Relaxed structures: Cu3Al with Zn on 1 of 6 Al sites

The cell and atoms relaxed within their starting symmetry. The learned potential PET-MAD chose the sites of any additives.

The crystal (Al5Cu18Zn), relaxed in r2SCAN:
24
Lattice="6.1162 0.0269 -0.0409 2.8497 6.0001 0.0051 0.4217 1.2749 7.8799" pbc="T T T"
Cu 5.572 1.39 0.192
Cu 6.458 5.751 0.424
Al 3.939 5.48 0.87
Cu 1.967 3.846 1.097
Cu 5.574 3.594 1.51
Al 3.602 1.959 1.734
Cu 1.08 1.693 2.18
Cu 8.084 6.072 2.371
Cu 5.578 5.808 2.835
Cu 3.615 4.164 3.065
Al 7.208 3.923 3.469
Cu 5.235 2.288 3.691
Cu 2.728 2.009 4.148
Al 3.608 6.378 4.378
Cu 7.202 6.136 4.783
Cu 5.24 4.491 5.011
Cu 2.73 4.224 5.472
Cu 6.88 2.611 5.658
Al 4.361 2.341 6.11
Cu 5.238 6.715 6.341
Cu 8.847 6.455 6.75
Zn 6.871 4.823 6.975
Cu 4.347 4.553 7.422
Cu 2.385 2.916 7.654
